Relaxed structures: amorphous SiO2/HfO2 with an oxide layer of 75% Ga and 25% Ac

Each slab has the added oxide between SiO2 below and HfO2 above. Learned potentials melted, quenched and relaxed it. DFT then relaxed only its middle, for up to 12 steps.

A slab (Ac2Ga6Hf24O108Si24), relaxed in r2SCAN:
164
Lattice="10.5 0 0 0 10.5 0 0 0 29" pbc="T T F"
O 1.267 0.123 5.266
O 2.345 2.781 5.438
O 0.49 7.967 5.371
O 6.557 0.323 5.461
O 9.202 10.196 5.507
O 3.813 0.568 5.578
O 9.549 5.747 5.759
Si 0.176 9.542 5.838
Si 2.338 1.19 5.896
O 1.743 5.409 5.924
O 5.148 8.707 5.867
O 7.135 4.186 6.084
Si 5.132 10.328 6.124
O 4.388 4.452 6.152
Si 0.481 6.482 6.157
O 7.004 6.656 6.18
Si 2.765 4.144 6.293
Si 7.849 10.387 6.392
Si 8.097 5.47 6.46
Si 6.256 7.944 6.799
Si 5.749 4.013 6.975
O 7.51 8.94 7.062
O 1.971 1.234 7.479
O 5.652 2.505 7.529
O 0.181 9.492 7.453
O 5.297 0.058 7.749
O 7.8 0.941 7.653
O 0.517 6.892 7.731
O 2.685 3.723 7.864
O 8.501 5.274 8.035
O 5.387 7.601 8.129
Si 6.307 1.23 8.301
O 5.978 4.854 8.365
Si 0.326 8.301 8.521
Si 2.272 2.344 8.609
O 9.403 8.168 9.235
Si 7.463 5.034 9.252
O 0.951 2.513 9.517
O 1.519 8.43 9.505
Si 4.666 7.945 9.591
O 3.428 1.91 9.666
O 6.315 1.315 9.887
O 3.751 6.644 9.927
O 3.728 9.282 10.043
O 7.94 3.763 10.188
O 7.761 6.316 10.226
Si 8.842 7.499 10.581
O 5.84 8.09 10.644
Si 2.202 9.307 10.64
O 1.362 0.21 10.802
Si 0.838 1.756 10.945
O 3.695 4.194 10.854
Si 3.517 2.639 11.115
Si 3.418 5.742 11.226
O 8.18 8.754 11.344
O 9.852 2.111 11.425
Si 6.149 1.292 11.497
O 10.1 7.026 11.486
Si 8.536 3.13 11.603
O 1.871 5.855 11.706
Si 6.646 8.771 11.847
O 4.722 1.977 11.945
O 2.063 2.393 11.93
O 1.932 8.456 12.008
O 6.103 10.296 12.045
O 7.358 2.134 12.143
Si 0.998 7.096 12.293
O 4.383 6.134 12.431
O 8.881 4.221 12.724
O 6.552 7.98 13.216
O 0.74 7.102 13.885
Si 4.411 6.02 14.057
O 8.267 10.161 14.18
O 1.919 10.455 14.277
O 5.681 5.104 14.428
O 9.84 2.142 14.537
Ga 9.357 3.962 14.47
O 3.047 5.266 14.613
O 4.367 7.536 14.601
Ac 1.897 2.436 14.741
Ga 6.913 8.979 14.663
Ga 8.296 1.264 15.05
Hf 3.403 9.256 14.968
O 0.51 4.487 15.057
O 5.429 9.978 15.167
O 6.587 2.079 15.319
Ac 10.425 9.332 15.331
Hf 1.512 6.152 15.645
Ga 5.916 3.896 15.697
O 8.125 4.215 15.844
O 2.153 8.117 15.927
O 7.804 8.048 15.957
O 4.22 2.92 16.169
O 3.451 0.268 16.377
O 8.986 0.559 16.631
Hf 5.424 0.95 16.577
O 10.37 6.951 16.735
O 5.917 4.614 17.458
O 2.298 5.207 17.456
Hf 8.649 7.377 17.508
Ga 3.361 3.578 17.732
Hf 7.987 3.985 17.802
O 1.006 9.818 17.759
O 6.474 10.075 17.759
O 1.915 2.308 17.904
O 7.049 2.145 18.041
Hf 2.687 0.295 18.252
Ga 8.167 0.479 18.257
O 4.445 1.462 18.413
O 9.738 3.527 18.469
O 7.826 5.892 18.459
O 8.931 8.918 18.719
O 3.816 9.422 19.079
O 4.057 6.647 19.161
O 4.253 3.978 19.341
Hf 5.781 5.719 19.301
O 9.584 0.834 19.437
Hf 2.271 5.963 19.355
Hf 0.488 2.462 19.466
Hf 5.669 9.357 19.518
Hf 0.163 9.477 19.525
Hf 5.681 2.446 19.604
O 6.523 7.606 19.917
O 1.316 7.657 19.884
O 1.574 0.6 20.014
O 1.556 4.146 20.043
O 6.868 4.058 19.997
O 6.61 0.606 20.099
O 0.268 2.376 21.66
O 5.514 2.381 21.665
O 0.26 5.88 21.664
O 5.512 5.875 21.651
O 0.261 9.37 21.666
O 5.515 9.371 21.659
O 2.792 2.374 21.859
O 8.041 2.378 21.854
O 2.786 5.875 21.852
O 8.039 5.878 21.863
O 2.789 9.373 21.854
O 8.04 9.379 21.866
Hf 1.677 0.624 22.145
Hf 6.928 0.628 22.149
Hf 1.676 4.125 22.143
Hf 6.925 4.128 22.144
Hf 1.671 7.625 22.148
Hf 6.927 7.627 22.144
Hf 4.26 2.375 23.248
Hf 9.512 2.377 23.243
Hf 4.262 5.874 23.235
Hf 4.261 9.372 23.241
Hf 9.51 5.877 23.251
Hf 9.512 9.376 23.253
O 0.305 0.627 23.616
O 5.554 0.624 23.617
O 0.305 4.128 23.616
O 5.554 4.132 23.616
O 0.304 7.627 23.625
O 5.553 7.622 23.612
O 3.114 0.623 23.672
O 8.365 0.633 23.677
O 3.114 4.126 23.669
O 8.363 4.125 23.673
O 3.113 7.625 23.668
O 8.362 7.628 23.678

A slab (Ac2Ga6Hf24O108Si24), relaxed in r2SCAN:
164
Lattice="10.5 0 0 0 10.5 0 0 0 29" pbc="T T F"
O 7.506 3.908 5.151
O 5.923 6.235 5.341
O 10.264 2.8 5.428
Si 8.931 3.667 5.937
Si 6.281 4.722 5.912
O 4.933 3.802 5.984
O 3.517 6.931 5.97
O 5.306 8.948 5.983
O 1.143 0.468 6.059
O 2.437 2.69 6.065
O 9.44 5.187 6.247
Si 5.055 7.336 6.206
O 4.754 1.205 6.276
Si 0.943 2.064 6.344
O 1.452 8.335 6.465
Si 3.985 2.627 6.613
O 1.377 5.684 6.79
Si 4.836 10.209 6.941
Si 2.263 7.018 6.973
Si 1.723 9.815 7.043
O 8.547 2.899 7.32
O 6.855 5.044 7.402
O 3.308 9.922 7.369
Si 10.419 5.594 7.468
O 5.298 7.05 7.794
O 0.447 2.175 7.913
O 3.798 2.827 8.218
O 10.167 6.987 8.245
O 5.816 10.239 8.247
Si 6.586 6.3 8.386
Si 9.658 3 8.499
O 7.691 7.498 8.451
O 1.031 9.946 8.465
O 2.628 7.058 8.553
O 10.247 4.505 8.651
Si 9.045 7.516 9.302
O 6.013 2.044 9.618
Si 4.409 2.458 9.674
Si 5.659 0.417 9.753
O 9.488 8.988 9.762
O 9.273 2.35 9.889
O 6.439 5.66 9.854
Si 0.475 9.579 9.894
O 4.053 0.862 10.112
Si 2.562 7.261 10.133
O 3.962 3.658 10.634
O 8.74 6.675 10.65
O 1.508 8.473 10.587
O 2.204 5.797 10.733
O 0.378 0.399 10.813
O 3.976 7.76 10.766
O 6.352 10.039 10.925
Si 9.686 1.503 11.209
Si 7.317 6.063 11.172
Si 3.115 4.707 11.555
O 8.313 0.894 11.717
O 6.358 7.148 11.949
O 7.626 4.83 12.127
Si 4.749 7.193 12.11
O 4.199 5.667 12.334
O 10.313 2.385 12.358
O 2.144 3.802 12.441
Si 7.151 10.481 12.364
Ac 2.394 10.014 12.92
O 6.1 0.685 13.307
O 4.332 8.23 13.281
O 8.047 9.396 13.264
O 0.197 9.977 13.422
O 3.024 1.72 13.85
Si 2.216 3.142 13.948
Ga 9.877 2.299 14.103
Hf 7.404 4.733 14.079
Si 9.341 9.716 14.225
O 5.553 4.13 14.42
O 1.998 7.87 14.577
O 8.58 3.369 14.713
O 2.941 4.385 14.691
O 0.9 2.884 14.827
O 9.106 0.741 14.941
O 7.703 6.377 14.996
Ga 3.788 7.894 15.056
Si 4.358 4.756 15.33
O 9.666 8.537 15.343
Ac 5.123 1.396 15.408
O 4.462 6.329 15.628
Ga 0.878 7.584 15.935
O 3.747 9.545 15.873
Ga 8.669 7.137 16.34
Ga 8.081 1.359 16.463
O 10.359 6.197 16.599
O 6.912 10.452 16.595
O 6.9 2.777 16.728
O 4.391 3.805 16.662
O 1.436 8.464 17.518
O 4.572 0.899 17.759
O 9.235 0.953 17.84
O 8.043 6.116 17.791
O 8.693 8.608 17.832
O 1.754 3.313 17.918
O 1.952 5.843 17.938
Hf 3.45 9.706 17.93
O 1.682 0.433 18.033
O 5.287 8.648 18.029
O 8.921 3.656 18.114
Hf 6.986 4.378 18.118
Hf 0.197 4.581 18.063
O 5.268 5.574 18.219
Ga 6.946 9.525 18.23
Hf 3.444 4.516 18.315
Hf 10.446 9.774 18.333
O 3.341 8.237 19.437
Hf 5.245 1.577 19.51
Hf 1.834 1.853 19.461
Hf 8.882 2.059 19.527
O 6.854 2.922 19.518
Hf 1.692 7.131 19.474
Hf 5.216 7.141 19.481
Hf 8.604 7.099 19.502
O 3.682 2.965 19.567
O 6.962 0.355 19.686
O 10.459 5.699 19.736
O 10.468 8.263 19.701
O 0.139 2.994 19.762
O 6.982 8.19 19.777
O 3.513 0.381 19.97
O 10.441 0.456 19.974
O 7.123 5.596 19.988
O 3.444 5.753 19.994
O 1.745 1.544 21.596
O 5.246 1.548 21.596
O 8.746 1.543 21.598
O 1.744 6.791 21.58
O 5.242 6.795 21.58
O 8.748 6.792 21.584
O 1.745 4.262 21.781
O 5.247 4.266 21.783
O 8.749 4.262 21.779
O 1.745 9.517 21.788
O 5.247 9.52 21.791
O 8.745 9.516 21.787
Hf 3.495 0.13 22.078
Hf 6.997 0.132 22.081
Hf 10.495 0.13 22.079
Hf 3.495 5.378 22.062
Hf 6.999 5.378 22.06
Hf 10.498 5.378 22.062
Hf 1.746 2.793 23.179
Hf 5.247 2.796 23.178
Hf 8.748 2.796 23.178
Hf 1.744 8.037 23.169
Hf 5.245 8.038 23.169
Hf 8.745 8.04 23.171
O 3.494 6.741 23.537
O 6.994 6.743 23.533
O 10.499 6.742 23.539
O -0.001 1.497 23.555
O 3.497 1.496 23.554
O 6.997 1.498 23.555
O 3.495 3.939 23.595
O 6.999 3.941 23.593
O 10.496 3.94 23.597
O 3.494 9.182 23.599
O 6.996 9.184 23.602
O 10.493 9.184 23.601

A slab (Ac2Ga6Hf24O108Si24), relaxed in r2SCAN:
164
Lattice="10.5 0 0 0 10.5 0 0 0 29" pbc="T T F"
O 0.204 5.249 5.27
O 2.096 7.242 5.403
O 9.776 2.42 5.525
O 10 7.893 5.625
O 7.37 8.236 5.608
O 7.091 1.838 5.67
O 4.869 7.239 5.739
O 8.949 10.359 5.734
Si 0.604 6.722 5.89
Si 10.411 3.842 6.107
Si 8.625 1.405 6.156
Si 3.409 7.758 6.248
Si 8.78 8.806 6.207
O 4.255 3.054 6.275
O 3.461 9.398 6.272
Si 6.324 7.329 6.461
Si 5.748 2.313 6.558
O 7.015 5.874 6.65
O 1.421 3.504 6.69
O 9.135 4.276 7.019
O 5.224 0.851 7.079
Si 2.862 2.906 7.196
Si 3.783 0.12 7.303
O 2.651 1.291 7.266
O 6.499 3.457 7.43
Si 7.624 4.631 7.474
O 0.657 6.54 7.508
O 3.221 7.095 7.726
O 8.755 1.414 7.8
O 6.136 8.044 7.924
O 8.639 8.682 7.855
Si 1.826 6.92 8.549
O 3.176 3.6 8.655
Si 7.291 8.768 8.814
O 3.758 9.966 8.764
O 7.843 4.937 9.038
O 7.026 10.352 9.062
Si 8.207 0.982 9.235
O 1.81 5.602 9.522
O 1.861 8.205 9.549
O 0.821 2.855 9.588
Si 2.018 3.971 9.736
O 1.666 0.314 9.997
O 7.458 2.173 9.956
Si 2.718 9.597 9.959
O 9.594 0.723 10.07
O 5.592 6.164 10.133
O 7.57 8.241 10.315
Si 0.534 1.4 10.367
Si 6.877 5.258 10.36
O 6.329 3.973 11.215
O 2.522 4.019 11.271
O 3.501 9.289 11.338
Si 6.76 2.445 11.382
O 7.987 5.914 11.383
Ac 3.586 6.582 11.4
Si 8.147 7.499 11.645
O 5.6 1.421 11.759
O 9.707 7.912 11.837
O 0.752 1.759 11.925
O 7.931 2.281 12.523
O 1.561 6.882 12.696
Hf 1.809 3.046 12.883
Si 0.131 7.395 13.105
O 7.352 7.771 13.071
O 4.376 5.411 13.238
Ac 4.719 0.02 13.256
O 9.619 0.576 13.658
O 3.34 2.123 13.678
Si 8.322 1.525 13.866
O 9.68 6.3 13.878
O 0.212 8.682 14.161
O 7.187 0.459 14.436
O 0.82 3.71 14.361
Hf 7.909 6.573 14.645
Si 4.78 5.796 14.705
Si 10.427 10.155 14.69
O 1.314 0.395 15.055
O 8.602 2.618 15.055
O 6.307 5.289 15.084
O 4.698 7.383 15.063
O 5.628 2.628 15.224
Ga 3.878 2.954 15.263
Ga 10.193 3.862 15.748
O 3.741 4.834 15.652
O 3.664 10.071 15.768
O 8.647 4.96 16.06
O 9.559 10.152 16.13
Ga 7.661 0.142 16.213
Si 2.446 0.554 16.217
Hf 7.016 3.473 16.23
O 8.433 7.625 16.174
O 2.879 2.074 16.457
O 0.689 5.579 16.535
Hf 4.582 8.447 16.82
Ga 2.485 5.465 16.88
O 6.317 9.782 17.085
O 7.393 1.671 17.297
Hf 9.652 6.547 17.302
O 2.867 7.207 17.275
O 0.109 3.16 17.373
O 5.855 7.176 17.616
O 1.73 0.12 17.655
Ga 0.017 9.779 17.784
O 6.149 4.051 18.044
O 0.346 8.001 18.069
O 2.678 4.275 18.285
O 4.52 0.745 18.488
Hf 6.378 0.577 18.837
O 9.232 5.256 18.779
O 4.022 8.703 18.864
O 9.25 10.465 18.867
Hf 0.535 4.004 19.063
Hf 2.259 7.574 19.244
Hf 4.371 4.206 19.45
Hf 2.863 0.771 19.524
Hf 7.665 4.104 19.5
Hf 5.586 7.532 19.503
O 9.259 2.896 19.709
O 3.939 6.199 19.707
O 1.165 2.074 19.837
Ga 9.922 1.235 19.896
O 1.25 5.897 19.855
O 6.541 9.354 19.923
O 6.643 2.362 19.97
O 6.636 5.781 20.024
O 1.754 9.48 20.005
O 3.627 2.539 20.083
O 5.215 0.653 21.607
O 10.467 0.654 21.605
O 5.215 4.154 21.608
O 10.466 4.152 21.603
O 5.216 7.652 21.604
O 10.465 7.659 21.605
O 2.494 0.657 21.8
O 7.744 0.651 21.805
O 7.742 4.15 21.802
O 2.494 4.156 21.802
O 2.493 7.659 21.797
O 7.743 7.654 21.803
Hf 1.38 2.406 22.088
Hf 6.628 2.4 22.091
Hf 1.38 5.908 22.085
Hf 6.629 5.902 22.09
Hf 1.377 9.408 22.086
Hf 6.629 9.403 22.091
Hf 3.963 0.654 23.191
Hf 9.217 0.652 23.193
Hf 3.966 4.155 23.193
Hf 9.216 4.152 23.189
Hf 3.963 7.656 23.188
Hf 9.216 7.655 23.191
O 0.011 2.406 23.561
O 2.818 2.407 23.617
O 5.26 2.403 23.565
O 8.069 2.403 23.619
O 0.012 5.907 23.558
O 2.819 5.908 23.612
O 5.262 5.907 23.564
O 8.071 5.902 23.613
O 0.007 9.408 23.561
O 2.813 9.407 23.616
O 5.254 9.403 23.559
O 8.065 9.403 23.624

A slab (Ac2Ga6Hf24O108Si24), relaxed in r2SCAN:
164
Lattice="10.5 0 0 0 10.5 0 0 0 29" pbc="T T F"
O 7.592 0.254 5.332
O 5.003 0.852 5.322
O 8.409 8.034 5.337
O 2.281 0.068 5.608
O 10.147 10.115 5.558
O 7.334 5.437 5.709
O 4.732 4.597 5.772
O 6.743 2.852 5.878
Si 8.635 9.6 5.859
Si 6.46 1.243 5.992
O 2.041 4.934 6.045
Si 3.574 0.929 6.12
O 3.147 2.494 6.075
O 9.927 5.965 6.142
Si 8.407 6.592 6.168
Si 6.264 4.363 6.327
Si 3.355 4.049 6.46
Si 0.918 10.482 6.506
Si 0.693 5.272 6.913
O 0.814 1.424 7.229
O 8.428 9.501 7.469
O 3.861 0.274 7.596
O 6.341 0.931 7.585
O 0.218 3.897 7.578
O 7.872 6.981 7.66
O 0.94 9.397 7.71
O 5.873 8.886 7.776
O 6.105 4.55 7.959
O 3.555 4.084 8.086
O 1.153 6.205 8.141
Si 7.405 8.448 8.164
Si 5.293 10.36 8.237
Si 0.314 2.493 8.319
O 9.287 2.164 8.712
Si 4.897 4.13 8.999
Si 1.455 9.146 9.213
O 2.638 7.992 9.263
O 1.245 2.44 9.65
Si 1.426 6.9 9.56
O 5.232 2.711 9.655
O 5.271 0.049 9.828
O 7.602 8.529 9.778
O 0.337 8.107 9.855
O 4.664 5.249 10.099
O 1.868 10.424 10.079
O 7.456 1.291 10.35
Si 8.929 1.96 10.336
Si 5.876 1.45 10.402
Si 1.101 1.197 10.713
O 10.024 0.811 10.82
O 1.595 6.01 10.889
O 4.998 7.659 11.176
Ga 6.685 8.226 11.225
O 9.025 3.121 11.429
Si 4.888 6.075 11.442
O 5.369 1.516 11.897
O 1.707 1.579 12.136
O 6.344 5.618 12.068
Si 2.054 5.848 12.441
O 3.675 5.726 12.452
O 1.445 4.428 12.932
O 7.274 7.933 12.95
Ga 2.349 2.858 13.192
Si 6.901 6.372 13.405
O 1.631 7.092 13.424
Si 5.203 1.396 13.457
O 4.051 2.505 13.813
Ac 9.586 3.202 13.811
O 5.039 10.353 13.893
O 8.186 5.638 14.044
O 6.558 1.926 14.186
O 5.665 6.365 14.431
Si 1.962 7.834 14.85
O 2.23 9.485 14.809
O 1.704 2.466 14.903
O 9.909 0.641 15.05
O 3.477 4.789 15.333
O 3.463 7.371 15.34
Ga 4.045 9.757 15.343
Ac 7.616 9.7 15.38
Si 4.458 6.046 15.468
Ga 3.503 2.945 15.708
O 8.071 3.219 15.668
Si 6.681 2.481 15.768
O 10.224 4.731 15.79
Ga 8.74 5.872 15.802
Hf 1.136 0.722 15.873
O 0.844 7.621 15.954
O 3.59 0.959 16.089
O 5.402 3.358 16.264
O 8.678 7.658 16.272
O 5.409 8.967 16.313
O 6.525 1.075 16.607
O 5.239 6.103 16.914
O 0.689 2.119 17.424
O 8.161 5.243 17.473
O 0.818 9.954 17.507
O 3.267 2.918 17.649
Hf 10.271 8.111 17.561
Hf 9.983 4.112 17.677
O 3.396 9.538 17.756
O 8.81 9.814 17.818
Hf 4.729 0.861 17.881
O 8.79 2.457 18.076
Hf 4.637 7.91 18.061
Hf 4.644 4.423 18.184
O 10.499 6.141 18.178
O 3.241 6.166 18.157
Ga 9.878 0.904 18.427
O 5.604 2.431 18.788
O 5.767 10.004 18.843
O 6.433 7.606 18.928
O 0.918 4.161 19.202
Hf 2.066 2.533 19.298
Hf 7.743 6.089 19.263
O 1.017 8.021 19.29
Hf 2.134 9.683 19.327
O 6.247 4.718 19.354
Hf 1.741 6.076 19.393
Hf 7.541 9.445 19.399
Hf 7.417 2.819 19.458
O 0.822 0.866 19.679
O 3.457 0.921 19.661
O 8.803 7.835 19.786
O 8.417 0.839 19.884
O 3.428 4.243 19.852
O 8.78 4.369 19.863
O 3.587 8.076 19.858
O 2.295 2.62 21.473
O 7.544 2.623 21.484
O 2.292 6.124 21.477
O 7.539 6.126 21.49
O 2.29 9.615 21.473
O 7.538 9.619 21.486
O 4.824 2.619 21.674
O 10.071 2.621 21.678
O 4.822 6.119 21.671
O 10.068 6.121 21.678
O 4.819 9.617 21.679
O 10.067 9.617 21.682
Hf 3.71 0.868 21.956
Hf 8.958 0.869 21.968
Hf 3.708 4.369 21.956
Hf 8.956 4.37 21.971
Hf 3.705 7.867 21.959
Hf 8.952 7.869 21.972
Hf 1.048 2.617 23.061
Hf 6.293 2.618 23.068
Hf 1.043 6.118 23.064
Hf 6.288 6.118 23.071
Hf 1.047 9.615 23.063
Hf 6.292 9.617 23.071
O 2.341 0.866 23.427
O 7.588 0.871 23.439
O 2.342 4.364 23.43
O 7.588 4.366 23.445
O 2.341 7.871 23.437
O 5.146 0.87 23.49
O 10.401 0.869 23.49
O 5.145 4.371 23.487
O 10.4 4.371 23.492
O 5.145 7.865 23.49
O 7.588 7.873 23.45
O 10.399 7.866 23.494

A slab (Ac2Ga6Hf24O108Si24), relaxed in r2SCAN:
164
Lattice="10.5 0 0 0 10.5 0 0 0 29" pbc="T T F"
O 1.678 7.81 5.201
O 2.26 10.498 5.434
O 1.025 2.388 5.643
O 1.518 5.007 5.699
O 9.948 6.637 5.666
O 4.038 8.484 5.853
O 7.526 5.428 5.972
Si 1.042 6.544 5.982
Si 2.509 8.99 5.959
Si 2.102 1.363 6.309
O 3.497 2.172 6.299
O 5.216 6.1 6.333
O 5.747 3.474 6.373
Si 0.705 3.779 6.418
O 9.637 4.157 6.392
O 5.687 0.768 6.459
Si 9.001 5.64 6.52
Si 6.244 4.941 6.819
Si 4.978 2.168 6.913
Si 4.938 7.596 6.861
O 6.199 8.6 7.133
O 2.074 9.091 7.511
O 1.365 6.654 7.581
Si 6.011 10.142 7.6
O 1.629 1.094 7.857
O 0.963 3.523 8.02
O 8.922 6.267 8.012
O 4.189 7.248 8.229
O 7.383 0.137 8.268
O 9.574 1.588 8.317
O 6.573 4.87 8.426
Si 1.471 7.997 8.507
O 4.911 2.234 8.556
O 4.709 10.22 8.626
Si 0.591 2.062 8.661
O 10.448 8.305 8.934
Si 8.236 1.189 9.136
O 7.433 2.584 9.244
Si 9.442 7.07 9.37
Si 4.786 1.007 9.661
Si 6.936 4.007 9.742
Si 3.766 7.152 9.746
O 2.291 7.788 9.854
O 3.745 5.585 10.117
O 0.842 1.735 10.218
O 8.323 7.849 10.262
O 10.163 6.001 10.434
O 6.023 0.625 10.618
O 8.594 0.709 10.604
O 8.044 4.671 10.686
O 3.652 1.379 10.774
O 5.672 3.903 10.754
O 4.685 7.893 10.826
Si 4.487 4.825 11.318
Si 9.438 4.902 11.449
Si 7.311 0.563 11.602
O 10.275 3.514 11.587
Si 0.392 2.032 11.749
O 3.402 3.812 11.906
Si 8.197 8.148 11.876
Si 3.312 2.224 12.112
O 7.553 9.613 12.242
Si 4.35 7.468 12.37
O 4.958 5.88 12.491
O 7.29 7.065 12.547
O 7.176 1.768 12.632
O 1.798 2.009 12.595
O 9.7 8.276 12.611
O 10.109 0.958 12.652
O 2.816 7.246 12.734
O 9.367 5.384 12.985
O 5.022 8.669 13.172
O 4.103 1.902 13.529
Ac 1.008 6.277 13.786
Hf 10.162 9.816 13.768
Ga 6.025 1.831 14.008
Ac 7.043 5.769 14.41
Si 5.388 9.23 14.637
O 2.296 4.203 14.698
O 1.12 8.822 14.708
O 5.923 0.214 14.756
O 6.381 3.375 14.895
Ga 2.877 2.441 14.991
O 6.441 8.174 15.24
O 8.911 9.843 15.169
O 4.02 9.069 15.476
O 1.684 1.388 15.835
Ga 3.301 4.914 16.045
O 4.904 5.808 16.073
O 1.985 6.548 16.207
Hf 2.391 8.56 16.216
Ga 7.918 8.709 16.158
O 8.379 6.875 16.328
O 4.032 3.028 16.373
Ga 5.871 3.122 16.674
O 6.921 1.8 17.246
Hf 1.21 1.163 17.738
O 7.506 9.674 17.671
O 2.42 9.937 17.669
O 10.024 2.37 17.808
O 6.414 4.461 17.942
O 10.445 7.635 17.934
O 10.177 10.356 17.896
O 3.114 4.944 17.951
O 10.314 5.122 17.976
Hf 5.046 6.106 18.082
Hf 8.441 1.102 18.169
O 3.489 7.583 18.153
Hf 8.717 6.465 18.287
Hf 1.514 6.328 18.397
O 6.581 7.245 18.512
O 1.734 2.572 19.087
Hf 10.133 3.714 19.394
O 5.03 2.657 19.543
Hf 6.891 9.006 19.458
Hf 10.332 9.044 19.451
Hf 3.091 9.158 19.453
O 8.293 2.583 19.606
Ga 6.685 3.518 19.639
Hf 3.369 3.659 19.561
O 8.661 7.875 19.729
O 1.539 7.825 19.802
O 5 9.802 19.77
O 8.543 5.096 19.857
O 4.762 5.316 19.943
O 1.463 10.427 19.929
O 8.425 10.411 19.927
O 1.44 5.026 19.965
O 3.213 3.947 21.581
O 6.715 3.947 21.582
O 10.216 3.949 21.584
O 3.215 9.197 21.57
O 6.712 9.2 21.57
O 10.215 9.203 21.569
O 3.214 1.224 21.765
O 6.714 1.224 21.768
O 10.214 1.228 21.766
O 3.215 6.471 21.776
O 6.716 6.472 21.774
O 10.215 6.474 21.764
Hf 1.464 0.109 22.052
Hf 4.963 0.108 22.05
Hf 8.464 0.111 22.051
Hf 1.464 5.357 22.065
Hf 4.965 5.357 22.066
Hf 8.465 5.357 22.066
Hf 3.215 2.69 23.16
Hf 6.714 2.69 23.162
Hf 10.215 2.69 23.164
Hf 3.215 7.946 23.157
Hf 6.716 7.946 23.157
Hf 10.215 7.945 23.151
O 1.466 3.983 23.537
O 4.963 3.983 23.535
O 8.463 3.983 23.538
O 1.463 9.236 23.523
O 4.962 9.237 23.524
O 8.461 9.236 23.52
O 1.464 1.54 23.583
O 4.963 1.541 23.581
O 8.464 1.541 23.585
O 1.46 6.796 23.586
O 4.965 6.796 23.589
O 8.468 6.797 23.586

A slab (Ac2Ga6Hf24O108Si24), relaxed in r2SCAN:
164
Lattice="10.5 0 0 0 10.5 0 0 0 29" pbc="T T F"
O 5.72 2.302 5.248
O 0.426 2.668 5.183
O 3.056 2.138 5.305
O 8.345 2.953 5.335
O 6.562 4.777 5.813
Si 6.883 3.196 5.943
Si 9.728 3.36 6.043
Si 4.426 1.811 6.096
Si 1.737 2.535 6.138
O 4.343 6.039 6.138
O 10.031 4.957 6.168
O 3.531 8.483 6.216
O 1.696 6.511 6.316
O 4.562 0.267 6.472
Si 3.181 6.99 6.718
O 1.871 3.975 6.907
Si 5.746 5.693 6.862
Si 0.891 5.282 7.008
O 1.403 1.349 7.215
Si 4.098 9.515 7.339
O 6.633 6.939 7.35
O 4.299 2.592 7.519
O 6.863 2.815 7.538
O 9.836 2.84 7.598
O 9.449 0.381 8.072
Si 0.095 1.511 8.17
O 5.412 4.876 8.224
O 5.341 8.984 8.228
Si 5.512 3.273 8.338
O 3.284 7.019 8.352
O 7.892 8.933 8.4
O 0.522 5.616 8.547
O 2.936 9.624 8.49
Si 6.588 8.017 8.554
Si 8.513 10.214 9.183
Si 2.687 8.218 9.32
O 1.095 7.95 9.559
O 9.087 6.666 9.703
O 7.422 0.765 9.799
O 0.416 1.59 9.772
O 5.549 2.669 9.821
Si 0.203 6.59 9.761
O 6.566 7.304 9.997
O 9.541 9.911 10.423
Si 6.415 1.642 10.724
Si 7.817 6.53 10.69
O 3.542 8.139 10.703
Si 0.132 0.506 10.964
O 7.341 5.048 11.093
O 0.627 5.925 11.159
O 5.433 0.555 11.437
O 1.537 10.359 11.443
O 7.102 2.569 11.873
O 8.314 7.314 11.991
O 10.015 1.185 12.345
Si 3.52 7.985 12.309
Si 6.931 4.126 12.381
O 2.761 5.081 12.416
Si 1.441 6.023 12.54
O 5.351 4.353 12.8
O 2.016 7.571 12.76
O 6.532 9.041 12.771
Si 5.454 10.244 12.829
O 4.528 6.879 12.943
Ga 2.231 0.478 12.967
O 3.929 9.496 12.952
Si 7.935 8.339 13.14
O 9.09 9.435 13.247
Si 4.122 5.305 13.302
O 3.097 1.802 13.614
O 7.864 4.49 13.632
Si 9.772 0.312 13.707
O 0.507 5.61 13.764
O 5.762 0.747 14.041
O 0.813 0.014 14.282
O 8.104 7.347 14.45
O 3.764 4.971 14.841
Ga 9.812 6.484 14.76
O 8.882 0.937 14.892
Ga 7.122 1.142 15.258
O 0.036 8.005 15.362
Ac 4.239 2.536 15.468
Ga 7.615 4.471 15.451
O 6.061 8.704 15.458
O 6.797 2.877 15.738
O 2.885 8.148 15.851
Hf 1.286 9.301 15.942
Ga 7.122 7.398 16.037
O 9.212 5.332 16.073
O 6.397 5.706 16.16
O 2.908 0.173 16.386
Hf 4.51 9.237 16.48
O 5.954 0.536 16.619
Ac 2.701 5.949 17.047
O 4.825 7.544 17.687
O 3.583 2.301 17.833
O 0.629 7.076 17.82
O 7.87 7.175 17.77
O 0.828 9.699 17.916
O 0.794 4.433 17.978
O 4.54 4.695 18.032
O 8.159 9.748 18.108
O 7.837 4.579 18.192
Hf 9.698 5.666 18.154
Hf 6.163 5.807 18.308
O 4.469 10.024 18.412
Hf 6.545 0.487 18.529
Hf 2.529 0.666 18.511
Ga 9.716 0.327 18.62
O 0.608 1.58 18.627
O 8.35 1.63 18.767
O 2.739 7.279 19.398
O 5.981 2.118 19.497
Hf 4.25 3.294 19.535
Hf 0.925 8.208 19.517
Hf 1.057 3.307 19.637
Hf 7.981 8.294 19.59
Hf 4.404 8.355 19.632
Hf 7.746 3.29 19.687
O 9.602 7.052 19.79
O 6.188 7.208 19.82
O 9.663 4.215 20.024
O 2.542 9.709 20.047
O 2.691 1.969 20.058
O 2.643 4.512 20.093
O 6.106 4.543 20.1
O 6.324 9.718 20.091
O 9.752 9.673 20.097
O 4.411 3.286 21.748
O 0.909 8.537 21.741
O 4.41 8.538 21.742
O 7.914 8.533 21.743
O 0.909 3.286 21.752
O 7.919 3.284 21.752
O 0.909 0.564 21.935
O 4.413 0.564 21.937
O 7.912 0.561 21.933
O 0.907 5.811 21.943
O 4.408 5.811 21.945
O 7.911 5.81 21.944
Hf 2.657 4.697 22.234
Hf 6.159 4.699 22.235
Hf 9.659 4.693 22.238
Hf 6.161 9.947 22.225
Hf 9.66 9.944 22.221
Hf 2.659 9.95 22.221
Hf 0.909 2.029 23.331
Hf 4.412 2.033 23.33
Hf 7.912 2.026 23.331
Hf 0.908 7.285 23.327
Hf 4.407 7.286 23.328
Hf 7.91 7.283 23.33
O 2.661 3.324 23.705
O 6.159 3.325 23.705
O 9.66 3.321 23.713
O 2.656 8.577 23.694
O 6.156 8.579 23.7
O 9.66 8.576 23.699
O 2.66 0.883 23.75
O 6.164 0.882 23.753
O 9.658 0.878 23.751
O 2.657 6.136 23.758
O 6.159 6.138 23.757
O 9.657 6.134 23.761
